Relaxed surfaces of CsS8Ta68 (Cmmm)

Miller indices refer to the conventional cell with roughly a = 4.7 Å, b = 130.3 Å, c = 4.7 Å. A slab's termination, or an adsorbate's site, needn't be the most stable one. Unless it was free, the lattice is the bulk crystal's, which may come from another functional.

A (130) slab (3 Cs, 24 S and 204 Ta atoms), relaxed in r2SCAN with the first 125 atoms held:
231
Lattice="4.6775 0 0 0 65.5198 0 0 0 32.3745" pbc="T T F"
Ta 2.339 30.315 12.449
Ta 2.339 8.714 12.475
S 0 31.32 12.558
Ta 0 53.289 12.572
Ta 0 10.355 12.652
Ta 2.339 54.912 12.746
Ta 2.339 11.98 12.827
S 2.339 33.949 12.841
Ta 0 34.955 12.949
Ta 0 56.556 12.923
Ta 0 13.626 13.004
Ta 2.339 36.643 13.131
Ta 2.339 58.221 13.103
Ta 2.339 15.27 13.181
Ta 0 38.237 13.303
Ta 0 59.81 13.274
Ta 0 16.914 13.358
Ta 2.339 18.563 13.536
Ta 2.339 39.901 13.482
Ta 2.339 61.468 13.452
S 0 62.533 13.567
Ta 0 20.207 13.713
Ta 0 41.54 13.658
Ta 2.339 43.169 13.834
Ta 2.339 21.85 13.89
Ta 0 44.812 14.011
Ta 0 23.478 14.065
S 0 2.486 14.157
Ta 2.339 25.118 14.242
Ta 2.339 46.456 14.188
Ta 2.339 3.551 14.271
Ta 0 5.209 14.45
Ta 0 26.781 14.421
Ta 0 48.105 14.366
Ta 2.339 49.749 14.543
Ta 2.339 6.798 14.621
Ta 2.339 28.376 14.593
Ta 0 51.393 14.72
Ta 0 8.463 14.8
Ta 0 30.064 14.775
S 2.339 31.07 14.883
Ta 2.339 53.039 14.897
Ta 2.339 10.106 14.977
Ta 0 54.663 15.072
Ta 0 11.73 15.152
S 0 33.698 15.166
Ta 2.339 56.305 15.249
Ta 2.339 13.376 15.33
Ta 2.339 34.704 15.274
Ta 0 57.973 15.428
Ta 0 15.019 15.507
Ta 0 36.392 15.456
Ta 2.339 37.987 15.628
Ta 2.339 59.559 15.599
Ta 2.339 16.663 15.684
Ta 0 39.651 15.807
Ta 0 61.187 15.775
Ta 0 18.312 15.861
S 2.339 62.283 15.893
Ta 2.339 19.956 16.038
Ta 2.339 41.29 15.984
Ta 0 21.599 16.215
Ta 0 42.919 16.159
Cs 0 65.019 16.187
Ta 2.339 44.562 16.336
Ta 2.339 23.228 16.391
S 2.339 2.235 16.482
Ta 0 46.206 16.513
Ta 0 3.331 16.6
Ta 0 24.867 16.567
Ta 2.339 26.531 16.746
Ta 2.339 47.855 16.691
Ta 2.339 4.959 16.775
Ta 0 6.545 16.946
Ta 0 28.125 16.918
Ta 0 49.499 16.868
Ta 2.339 51.142 17.045
Ta 2.339 8.213 17.126
Ta 2.339 29.814 17.1
S 0 30.819 17.208
Ta 0 52.788 17.222
Ta 0 9.854 17.303
Ta 2.339 54.411 17.397
Ta 2.339 11.479 17.478
S 2.339 33.448 17.492
Ta 0 34.454 17.6
Ta 0 56.055 17.574
Ta 0 13.125 17.655
Ta 2.339 14.769 17.832
Ta 2.339 36.142 17.782
Ta 2.339 57.72 17.753
Ta 0 59.309 17.925
Ta 0 16.413 18.009
Ta 0 37.736 17.953
Ta 2.339 39.4 18.133
Ta 2.339 60.967 18.103
Ta 2.339 18.062 18.187
S 0 62.032 18.218
Ta 0 41.039 18.309
Ta 0 19.706 18.364
Ta 2.339 21.349 18.541
Ta 2.339 42.668 18.485
Ta 0 22.977 18.716
Ta 0 44.311 18.662
S 0 1.985 18.807
Ta 2.339 45.955 18.839
Ta 2.339 3.05 18.922
Ta 2.339 24.617 18.893
Ta 0 47.604 19.016
Ta 0 4.708 19.101
Ta 0 26.28 19.072
Ta 2.339 27.875 19.244
Ta 2.339 49.248 19.193
Ta 2.339 6.297 19.272
Ta 0 29.563 19.425
Ta 0 50.892 19.37
Ta 0 7.962 19.451
S 2.339 30.569 19.534
Ta 2.339 52.538 19.548
Ta 2.339 9.606 19.628
Ta 0 54.163 19.723
Ta 0 11.229 19.803
S 0 33.197 19.817
Ta 2.339 34.203 19.925
Ta 2.339 55.804 19.899
S 2.339 35.019 7.968
Ta 0 35.788 8.475
Ta 2.339 37.458 8.494
Ta 0 38.871 8.759
Ta 2.339 40.528 8.949
Ta 0 42.105 9.116
S 0 3.464 9.329
Ta 2.339 43.707 9.298
Ta 0 45.365 9.469
Ta 2.339 46.963 9.64
Ta 2.339 4.306 9.802
Ta 0 5.955 9.8
Ta 0 48.607 9.826
Ta 2.339 50.255 9.998
Ta 2.339 7.374 10.056
Ta 0 9.04 10.234
Ta 0 51.859 10.173
Ta 2.339 10.621 10.416
Ta 2.339 53.52 10.354
S 0 34.276 10.485
Ta 0 55.147 10.517
Ta 0 12.233 10.604
Ta 2.339 35.288 10.62
Ta 2.339 56.746 10.685
Ta 2.339 13.892 10.786
Ta 0 36.974 10.826
Ta 0 58.418 10.859
Ta 2.339 59.876 10.893
Cs 0 65.495 10.926
Ta 0 15.504 10.961
Ta 2.339 38.582 11.026
S 2.339 62.427 10.963
Ta 2.339 17.155 11.148
Ta 0 40.209 11.184
Ta 0 61.474 11.248
Ta 0 18.807 11.321
Ta 2.339 41.833 11.369
Ta 2.339 20.436 11.492
Ta 0 43.459 11.523
Ta 0 22.093 11.673
Ta 2.339 45.09 11.699
S 2.339 2.747 11.817
Ta 2.339 23.733 11.848
Ta 0 3.853 11.931
Ta 0 46.726 11.875
Ta 0 25.376 12.024
Ta 2.339 48.363 12.044
Ta 2.339 5.513 12.143
Ta 2.339 27.08 12.19
Ta 0 49.998 12.227
Ta 0 7.109 12.327
Ta 0 28.636 12.282
Ta 2.339 51.642 12.402
Ta 2.339 12.876 19.972
Ta 0 57.409 20.047
Ta 0 14.52 20.148
Ta 0 35.882 20.092
Ta 2.339 37.438 20.184
Ta 2.339 59.005 20.232
Ta 2.339 16.155 20.331
Ta 0 39.141 20.351
Ta 0 60.665 20.444
Ta 0 17.792 20.499
Ta 2.339 40.785 20.527
S 2.339 61.771 20.557
Ta 2.339 19.428 20.675
Ta 0 42.425 20.702
Ta 0 21.059 20.852
Ta 2.339 44.081 20.883
Ta 2.339 22.685 21.005
Ta 0 3.044 21.127
Ta 0 45.711 21.054
Ta 0 24.308 21.191
Ta 2.339 47.363 21.226
Ta 2.339 25.936 21.348
S 2.339 2.091 21.411
Ta 0 49.014 21.414
Cs 0 64.542 21.449
Ta 2.339 4.642 21.482
Ta 0 6.1 21.516
Ta 0 27.544 21.549
Ta 2.339 50.626 21.588
Ta 2.339 7.772 21.69
Ta 2.339 29.23 21.755
Ta 0 52.285 21.77
Ta 0 9.371 21.857
S 0 30.242 21.889
Ta 2.339 10.998 22.021
Ta 2.339 53.896 21.958
Ta 0 55.478 22.141
Ta 0 12.658 22.201
Ta 2.339 57.144 22.319
Ta 2.339 14.263 22.377
Ta 0 15.911 22.549
Ta 0 58.563 22.575
Ta 2.339 60.211 22.573
Ta 2.339 17.555 22.735
Ta 0 19.153 22.905
S 0 61.053 23.046
Ta 2.339 20.811 23.076
Ta 0 22.413 23.258
Ta 2.339 23.99 23.426
Ta 0 25.647 23.615
Ta 2.339 27.06 23.88
Ta 0 28.73 23.899
S 2.339 29.499 24.406

A (041) slab (3 Cs, 24 S and 204 Ta atoms), relaxed in r2SCAN with the first 159 atoms held:
231
Lattice="4.6777 0 0 -2.3388 65.8113 0 0 0 34.5242" pbc="T T F"
Ta 2.339 15.841 12.529
Ta 2.339 48.947 12.5
Cs 2.339 64.481 12.632
Ta 0 47.311 12.735
Ta 0 14.205 12.764
S 2.339 30.267 12.82
Ta 2.339 12.568 12.999
Ta 0 29.266 12.964
Ta 2.339 45.668 12.971
S 0 61.757 13.023
Ta 0 10.93 13.234
Ta 2.339 27.585 13.205
Ta 0 44.032 13.206
Ta 2.339 60.667 13.18
Ta 0 25.998 13.433
Ta 2.339 42.396 13.441
Ta 0 59.046 13.413
Ta 2.339 9.314 13.466
Ta 2.339 57.467 13.639
Ta 0 7.678 13.701
Ta 2.339 24.342 13.671
Ta 0 40.775 13.674
Ta 2.339 6.02 13.939
Ta 0 22.71 13.905
Ta 2.339 39.142 13.908
Ta 0 55.806 13.878
Ta 2.339 21.088 14.138
Ta 0 37.486 14.146
Ta 2.339 54.172 14.113
Ta 0 4.438 14.167
Ta 0 52.554 14.345
Ta 2.339 2.787 14.404
Ta 0 19.452 14.373
Ta 2.339 35.899 14.374
S 0 1.727 14.556
Ta 2.339 17.816 14.608
Ta 0 34.218 14.615
Ta 2.339 50.916 14.58
Ta 0 16.174 14.844
S 2.339 33.217 14.759
Ta 0 49.279 14.815
Ta 2.339 14.537 15.079
S 0 30.6 15.135
Ta 2.339 47.643 15.05
Ta 0 12.901 15.314
Ta 2.339 29.599 15.279
Ta 0 46.001 15.286
S 2.339 62.09 15.338
Ta 2.339 11.262 15.549
Ta 0 27.918 15.52
Ta 2.339 44.364 15.521
Ta 0 61.029 15.491
Ta 2.339 26.33 15.748
Ta 2.339 59.379 15.728
Ta 0 9.645 15.782
Ta 0 42.728 15.756
Ta 2.339 8.01 16.016
Ta 0 24.674 15.986
Ta 2.339 41.107 15.989
Ta 0 57.797 15.955
Ta 2.339 23.042 16.22
Ta 0 39.475 16.223
Ta 2.339 56.139 16.193
Ta 0 6.349 16.255
Ta 0 54.503 16.428
Ta 2.339 4.77 16.482
Ta 0 21.421 16.453
Ta 2.339 37.819 16.461
Ta 0 3.15 16.714
Ta 2.339 19.785 16.688
Ta 0 36.231 16.689
Ta 2.339 52.887 16.66
S 2.339 2.059 16.871
Ta 0 18.148 16.923
Ta 2.339 34.55 16.93
Ta 0 51.248 16.895
S 0 33.549 17.074
Ta 2.339 49.612 17.13
Ta 2.339 16.506 17.159
Cs 2.339 65.146 17.262
Ta 0 14.87 17.394
Ta 0 47.975 17.365
S 2.339 30.932 17.45
Ta 2.339 13.233 17.629
Ta 0 29.931 17.594
Ta 2.339 46.333 17.601
S 0 62.422 17.653
Ta 2.339 28.25 17.835
Ta 0 44.697 17.836
Ta 2.339 61.331 17.81
Ta 0 11.594 17.864
Ta 0 59.711 18.043
Ta 2.339 9.979 18.096
Ta 0 26.663 18.063
Ta 2.339 43.061 18.071
Ta 0 8.343 18.331
Ta 2.339 25.007 18.301
Ta 0 41.439 18.304
Ta 2.339 58.132 18.269
Ta 0 23.374 18.535
Ta 2.339 39.807 18.538
Ta 0 56.471 18.508
Ta 2.339 6.685 18.569
Ta 2.339 54.837 18.743
Ta 0 5.103 18.797
Ta 2.339 21.753 18.768
Ta 0 38.151 18.776
Ta 2.339 3.452 19.034
Ta 0 20.117 19.003
Ta 2.339 36.564 19.004
Ta 0 53.219 18.975
S 0 2.392 19.186
Ta 2.339 18.481 19.238
Ta 0 34.883 19.245
Ta 2.339 51.581 19.21
S 2.339 33.882 19.389
Ta 0 49.944 19.445
Ta 0 16.839 19.474
Ta 2.339 15.202 19.709
Ta 2.339 48.308 19.68
S 0 31.265 19.765
Ta 0 13.565 19.944
Ta 2.339 30.264 19.909
Ta 0 46.666 19.916
S 2.339 62.755 19.968
Ta 0 61.694 20.121
Ta 2.339 11.927 20.179
Ta 0 28.583 20.15
Ta 2.339 45.029 20.151
Ta 0 10.31 20.412
Ta 2.339 26.995 20.378
Ta 0 43.393 20.386
Ta 2.339 60.043 20.358
Ta 2.339 8.675 20.646
Ta 0 25.339 20.616
Ta 2.339 41.772 20.619
Ta 0 58.462 20.585
Ta 2.339 56.804 20.823
Ta 0 7.014 20.885
Ta 2.339 23.707 20.85
Ta 0 40.14 20.853
Ta 2.339 5.435 21.112
Ta 0 22.085 21.083
Ta 2.339 38.484 21.091
Ta 0 55.168 21.058
Ta 0 3.815 21.344
Ta 2.339 20.45 21.318
Ta 0 36.896 21.319
Ta 2.339 53.552 21.29
S 2.339 2.724 21.501
Ta 0 51.913 21.525
Ta 0 18.813 21.553
Ta 2.339 35.215 21.56
S 0 34.214 21.704
Ta 2.339 17.171 21.789
Ta 2.339 50.277 21.76
Cs 0 0 21.892
Ta 0 15.535 22.024
Ta 0 48.64 21.995
S 2.339 29.025 7.995
Ta 0 28.274 8.524
Ta 2.339 26.603 8.6
Ta 0 25.204 8.914
Ta 2.339 23.555 9.16
Ta 0 21.985 9.385
Ta 2.339 20.393 9.623
Ta 0 18.742 9.853
Ta 2.339 17.153 10.077
Ta 0 15.516 10.32
S 0 29.863 10.484
Ta 2.339 13.874 10.552
Ta 2.339 28.846 10.647
S 2.339 60.975 10.556
Ta 0 12.272 10.784
Ta 0 27.173 10.913
Ta 2.339 10.617 11.024
Ta 0 60.164 11.034
Ta 2.339 58.501 11.081
Ta 0 9 11.247
Ta 2.339 25.573 11.169
Ta 0 23.953 11.385
Ta 0 57.09 11.414
Ta 2.339 7.407 11.47
Ta 2.339 22.337 11.627
Ta 0 5.744 11.704
Ta 2.339 55.429 11.659
Ta 2.339 4.288 11.79
Ta 0 20.718 11.838
Ta 0 53.84 11.893
S 2.339 1.743 11.96
Ta 2.339 19.094 12.071
Ta 2.339 52.226 12.135
Ta 0 2.703 12.198
Ta 0 17.466 12.305
Ta 0 50.564 12.359
Ta 2.339 13.918 22.165
Ta 2.339 47.015 22.219
Ta 2.339 61.779 22.326
Ta 0 12.256 22.389
Ta 0 45.387 22.453
Ta 2.339 10.642 22.631
S 0 62.738 22.564
Ta 2.339 43.764 22.686
Ta 0 60.193 22.734
Ta 2.339 58.738 22.82
Ta 0 9.052 22.866
Ta 0 42.144 22.897
Ta 2.339 7.392 23.11
Ta 2.339 40.528 23.139
Ta 0 57.074 23.054
Ta 2.339 55.481 23.278
Ta 0 5.98 23.443
Ta 0 38.908 23.355
Ta 2.339 4.317 23.49
Ta 0 53.864 23.5
Ta 2.339 37.309 23.611
Ta 2.339 52.209 23.74
Ta 0 35.635 23.877
S 0 3.507 23.969
S 2.339 34.619 24.04
Ta 0 50.607 23.972
Ta 2.339 48.965 24.204
Ta 0 47.329 24.447
Ta 2.339 45.74 24.672
Ta 0 44.089 24.901
Ta 2.339 42.496 25.139
Ta 0 40.927 25.364
Ta 2.339 39.277 25.61
Ta 0 37.879 25.925
Ta 2.339 36.208 26
S 0 35.456 26.53
